Relaxed structures: P21/c BaO2H2(001) on R-3m Sb2Te3(0001)

2 cells of BaO2H2(001) on 6 of Sb2Te3(0001), with [010] along [10-10]; the film is strained by −4.1% and −4.8% in the plane and +4.6% along its normal. The learned potential PET-MAD placed the film on the substrate, for up to three pairs of terminations. DFT then relaxed up to 6 Å on each side of the interface, with the rest of the substrate held and the rest of the film rigid, and the same atoms of each slab alone.

The interface (32 Ba, 64 H, 64 O, 36 Sb and 54 Te atoms), relaxed in r2SCAN+rVV10:
250
Lattice="0 7.4168 0 -12.8462 0 0 0 0 64" pbc="T T F"
Te -12.841 0 7.566
Te -8.559 0 7.566
Te -4.277 0 7.566
Te -10.7 3.709 7.566
Te -6.418 3.709 7.566
Te -2.136 3.709 7.566
Sb -10.701 1.239 9.257
Sb -6.419 1.239 9.257
Sb -2.137 1.239 9.257
Sb -12.842 4.948 9.257
Sb -8.56 4.948 9.257
Sb -4.278 4.948 9.257
Te -12.844 2.474 11.229
Te -8.562 2.474 11.229
Te -4.28 2.474 11.229
Te -10.703 6.183 11.229
Te -6.421 6.183 11.229
Te -2.139 6.183 11.229
Sb -8.564 0 13.196
Sb -4.282 0 13.196
Sb 0 0 13.196
Sb -10.705 3.708 13.196
Sb -6.423 3.708 13.196
Sb -2.141 3.708 13.196
Te -10.705 1.236 14.898
Te -6.423 1.236 14.898
Te -2.141 1.236 14.898
Te -8.564 4.944 14.898
Te -4.282 4.944 14.898
Te 0 4.944 14.898
Te -8.564 2.472 17.926
Te -4.282 2.472 17.926
Te 0 2.472 17.926
Te -10.705 6.181 17.926
Te -6.423 6.181 17.926
Te -2.141 6.181 17.926
Sb -8.564 0 19.628
Sb -4.282 0 19.628
Sb 0 0 19.628
Sb -10.705 3.708 19.628
Sb -6.423 3.708 19.628
Sb -2.141 3.708 19.628
Te -10.705 1.236 21.601
Te -6.423 1.236 21.601
Te -2.141 1.236 21.601
Te -8.564 4.944 21.601
Te -4.282 4.944 21.601
Te 0 4.944 21.601
Sb -8.564 2.472 23.575
Sb -4.282 2.472 23.575
Sb 0 2.472 23.575
Sb -10.705 6.181 23.575
Sb -6.423 6.181 23.575
Sb -2.141 6.181 23.575
Te -8.564 0 25.276
Te -4.282 0 25.276
Te 0 0 25.276
Te -10.705 3.708 25.276
Te -6.423 3.708 25.276
Te -2.141 3.708 25.276
Te -10.705 1.236 28.305
Te -6.423 1.236 28.305
Te -2.141 1.236 28.305
Te -8.564 4.944 28.305
Te -4.282 4.944 28.305
Te 0 4.944 28.305
Sb -8.564 2.472 30.006
Sb -4.282 2.472 30.006
Sb 0 2.472 30.006
Sb -10.705 6.181 30.006
Sb -6.423 6.181 30.006
Sb -2.141 6.181 30.006
Te -8.566 0.004 31.993
Te -10.708 3.696 32
Te -6.41 3.7 31.95
Te -2.153 3.697 32.011
Te -12.845 7.404 32.01
Te -4.285 7.414 31.996
Sb -10.701 1.193 33.942
Sb -0.013 4.87 33.946
Sb -6.419 1.202 34.004
Sb -2.15 1.209 34.003
Sb -8.532 4.996 33.97
Sb -4.289 4.996 34.011
Te -10.7 6.092 35.633
Te -0.004 2.415 35.674
Te -8.547 2.487 35.653
Te -4.293 2.491 35.657
Te -2.131 6.139 35.702
Te -6.42 6.186 35.764
H -8.988 5.434 37.995
O -5.381 5.524 38.547
O -12.173 6.505 38.484
H -0.68 0.423 38.569
Ba -10.234 0.713 38.634
H -10.777 3.933 38.599
Ba -3.985 0.405 38.677
O -1.432 1 38.823
H -4.416 3.793 38.783
H -6.193 5.967 38.828
H -7.597 7.314 38.837
O -8.829 5.598 38.933
O -7.423 0.829 39.04
O -11.117 3.163 39.074
H -1.754 6.386 39.106
O -4.353 2.946 39.252
Ba -7.146 3.35 39.34
Ba -0.95 3.477 39.274
H -12.449 6.189 39.361
O -2.354 5.772 39.558
H -7.538 5.724 40.288
H -1.02 5.578 40.65
H -11.655 2.598 40.892
H -5.136 2.628 40.882
H -3.088 2.613 40.974
O -7.023 5.442 41.063
O -0.152 5.453 41.093
O -10.139 0.407 41.167
H -9.458 2.262 41.234
Ba -10.421 5.139 41.227
O -3.998 0.367 41.258
Ba -4.23 5.156 41.3
H -10.98 0.861 41.37
H -4.666 1.06 41.393
O -8.841 2.974 41.468
O -2.428 3.043 41.537
O -5.739 2.539 41.645
O -12.174 2.292 41.651
Ba -1.24 0.44 41.897
Ba -7.501 0.45 41.973
Ba -7.258 4.107 43.347
Ba -0.805 4.109 43.331
O -8.938 6.035 43.502
O -2.538 6.026 43.489
H -10.253 4.834 43.916
H -3.83 4.834 43.916
H -11.86 5.987 43.915
H -5.436 5.987 43.915
Ba -10.664 1.736 44.006
Ba -4.241 1.736 44.006
O -11.087 4.331 43.961
O -4.664 4.331 43.961
O -12.222 6.893 43.993
O -5.799 6.893 43.993
O -8.032 1.714 44.24
O -1.609 1.714 44.24
H -9.428 6.446 44.23
H -3.004 6.446 44.23
H -7.272 1.815 44.863
H -0.849 1.815 44.863
H -11.025 6.977 45.244
H -4.602 6.977 45.244
H -8.867 2.344 45.877
H -2.444 2.344 45.877
O -10.264 7.079 45.865
O -3.841 7.079 45.865
O -12.5 1.897 46.115
O -6.077 1.897 46.115
O -7.206 4.464 46.142
O -0.783 4.464 46.142
Ba -7.635 7.055 46.105
Ba -1.212 7.055 46.105
H -6.44 2.803 46.194
H -0.017 2.803 46.194
H -8.036 3.954 46.194
H -1.613 3.954 46.194
O -9.341 2.798 46.593
O -2.918 2.798 46.593
Ba -11.062 4.716 46.803
Ba -4.639 4.716 46.803
Ba -10.828 1.008 48.137
Ba -4.404 1.008 48.137
O -12.551 6.511 48.351
O -6.128 6.511 48.351
H -9.028 6.514 48.749
H -2.605 6.514 48.749
H -7.427 0.249 48.75
H -1.004 0.249 48.75
O -8.26 0.754 48.798
O -1.837 0.754 48.798
Ba -7.837 3.346 48.84
Ba -1.414 3.346 48.84
O -9.394 5.609 48.826
O -2.971 5.609 48.826
O -11.627 3.373 49.074
O -5.204 3.373 49.074
H -6.603 6.051 49.064
H -0.179 6.051 49.064
H -10.868 3.268 49.698
H -4.445 3.268 49.698
H -8.197 5.524 50.076
H -1.774 5.524 50.076
H -12.463 2.739 50.714
H -6.04 2.739 50.714
O -7.438 5.421 50.699
O -1.015 5.421 50.699
O -9.673 3.189 50.945
O -3.249 3.189 50.945
Ba -11.232 5.445 50.939
Ba -4.809 5.445 50.939
O -10.803 0.62 50.978
O -4.38 0.62 50.978
H -11.633 1.13 51.024
H -5.21 1.13 51.024
H -10.028 2.281 51.028
H -3.605 2.281 51.028
O -6.502 2.32 51.447
O -0.079 2.32 51.447
Ba -8.211 0.383 51.585
Ba -1.788 0.383 51.585
Ba -7.863 4.162 53.032
Ba -1.44 4.162 53.032
O -9.758 6.116 53.298
O -3.335 6.116 53.298
O -6.653 6.686 53.424
O -0.23 6.686 53.424
H -10.881 4.525 53.596
H -4.458 4.525 53.596
Ba -11.351 1.389 53.673
Ba -4.928 1.389 53.673
O -8.68 1.742 53.797
O -2.257 1.742 53.797
O -11.642 3.988 53.848
O -5.219 3.988 53.848
H -12.453 6.245 54.017
H -10.4 6.189 54.023
H -6.03 6.245 54.017
H -3.977 6.189 54.023
H -7.869 1.8 54.345
H -1.446 1.8 54.345
H -9.381 2.351 55.421
H -2.958 2.351 55.421
O -6.647 1.776 55.72
O -0.224 1.776 55.72
Ba -8.423 7.1 55.66
Ba -2 7.1 55.66
O -11.089 6.619 55.824
O -4.666 6.619 55.824
O -7.846 4.635 56.034
O -1.423 4.635 56.034
H -7.371 2.207 56.199
H -0.948 2.207 56.199
H -11.477 7.399 56.238
H -5.054 7.399 56.238
O -9.744 2.321 56.32
O -3.321 2.321 56.32
H -8.458 3.928 56.302
H -2.035 3.928 56.302
Ba -11.663 4.06 56.411
Ba -5.24 4.06 56.411

The strained slab of P21/c BaO2H2(001) alone (32 Ba, 64 H and 64 O atoms), relaxed in r2SCAN+rVV10:
160
Lattice="0 7.4168 0 -12.8462 0 0 0 0 32" pbc="T T F"
H -9.43 5.143 6.867
H -6.342 5.891 7.013
H -10.962 3.839 7.145
H -0.659 0.232 7.424
Ba -3.928 0.357 7.493
Ba -10.321 0.456 7.51
H -4.488 3.698 7.546
O -12.034 5.907 7.463
O -10.888 2.995 7.61
O -8.874 5.512 7.564
O -5.574 5.681 7.558
O -1.292 0.894 7.74
H -1.735 6.093 7.747
H -7.613 7.311 7.76
O -7.706 0.834 7.971
O -4.587 2.847 7.998
Ba -7.313 3.365 8.196
Ba -0.725 3.38 8.19
O -2.399 5.564 8.209
H -12.491 6.021 8.312
H -6.596 5.719 9.087
H -1.122 5.554 9.477
H -5.251 2.528 9.711
H -3.097 2.478 9.866
Ba -10.515 4.853 9.866
O -3.916 0.306 10.031
O -6.899 5.367 9.951
O -0.294 5.487 10
O -10.427 0.294 10.085
H -11.585 1.883 10.101
H -9.561 2.15 10.114
Ba -4.162 5.058 10.116
H -4.627 0.94 10.233
O -8.921 2.831 10.372
O -2.432 2.981 10.359
O -5.742 2.414 10.546
O -12.219 2.515 10.48
Ba -7.558 0.366 10.807
Ba -1.234 0.452 10.774
H -10.993 7.369 10.791
Ba -7.268 4.101 12.179
Ba -0.807 4.114 12.2
O -8.963 6.039 12.344
O -2.528 6.036 12.353
O -11.092 4.351 12.809
O -4.669 4.351 12.809
H -10.258 4.854 12.764
H -3.835 4.854 12.764
H -11.865 6.007 12.763
H -5.441 6.007 12.763
O -12.227 6.913 12.841
O -5.804 6.913 12.841
Ba -10.669 1.756 12.853
Ba -4.246 1.756 12.853
O -8.037 1.734 13.088
O -1.614 1.734 13.088
H -9.433 6.466 13.077
H -3.009 6.466 13.077
H -7.277 1.835 13.71
H -0.854 1.835 13.71
H -11.03 6.997 14.091
H -4.607 6.997 14.091
H -8.872 2.364 14.724
H -2.449 2.364 14.724
O -10.269 7.099 14.712
O -3.846 7.099 14.712
O -12.505 1.917 14.963
O -6.082 1.917 14.963
H -6.446 2.823 15.041
H -0.022 2.823 15.041
H -8.041 3.974 15.041
H -1.618 3.974 15.041
O -7.211 4.484 14.99
O -0.788 4.484 14.99
Ba -7.64 7.075 14.953
Ba -1.217 7.075 14.953
O -9.346 2.818 15.44
O -2.923 2.818 15.44
Ba -11.067 4.736 15.65
Ba -4.644 4.736 15.65
Ba -10.833 1.028 16.985
Ba -4.41 1.028 16.985
O -12.556 6.53 17.198
O -6.133 6.53 17.198
H -7.432 0.268 17.597
H -1.009 0.268 17.597
O -8.265 0.774 17.645
O -1.842 0.774 17.645
H -9.033 6.534 17.596
H -2.61 6.534 17.596
Ba -7.842 3.365 17.687
Ba -1.419 3.365 17.687
O -9.399 5.628 17.674
O -2.976 5.628 17.674
O -11.633 3.392 17.922
O -5.209 3.392 17.922
H -6.608 6.071 17.911
H -0.185 6.071 17.911
H -10.873 3.288 18.545
H -4.45 3.288 18.545
H -8.202 5.544 18.924
H -1.779 5.544 18.924
O -7.443 5.441 19.546
O -1.02 5.441 19.546
H -12.469 2.759 19.561
H -6.045 2.759 19.561
O -10.808 0.64 19.826
O -4.385 0.64 19.826
O -9.678 3.209 19.792
O -3.255 3.209 19.792
Ba -11.237 5.465 19.786
Ba -4.814 5.465 19.786
H -11.638 1.149 19.871
H -5.215 1.149 19.871
H -10.034 2.301 19.876
H -3.61 2.301 19.876
O -6.508 2.34 20.294
O -0.084 2.34 20.294
Ba -8.216 0.403 20.432
Ba -1.793 0.403 20.432
Ba -7.869 4.181 21.879
Ba -1.445 4.181 21.879
O -9.764 6.136 22.146
O -3.341 6.136 22.146
O -6.658 6.706 22.271
O -0.235 6.706 22.271
H -10.887 4.545 22.443
H -4.463 4.545 22.443
Ba -11.356 1.409 22.52
Ba -4.933 1.409 22.52
O -8.685 1.762 22.645
O -2.262 1.762 22.645
O -11.647 4.008 22.695
O -5.224 4.008 22.695
H -10.405 6.209 22.871
H -3.982 6.209 22.871
H -12.458 6.264 22.865
H -6.035 6.264 22.865
H -7.874 1.82 23.193
H -1.451 1.82 23.193
H -9.386 2.371 24.268
H -2.963 2.371 24.268
Ba -8.428 7.12 24.507
Ba -2.005 7.12 24.507
O -6.652 1.795 24.567
O -0.229 1.795 24.567
O -11.094 6.638 24.671
O -4.671 6.638 24.671
O -7.852 4.655 24.881
O -1.429 4.655 24.881
H -7.376 2.227 25.046
H -0.953 2.227 25.046
H -11.482 0.002 25.085
H -5.059 0.002 25.085
H -8.463 3.948 25.149
H -2.04 3.948 25.149
O -9.749 2.341 25.167
O -3.326 2.341 25.167
Ba -11.668 4.079 25.258
Ba -5.245 4.079 25.258
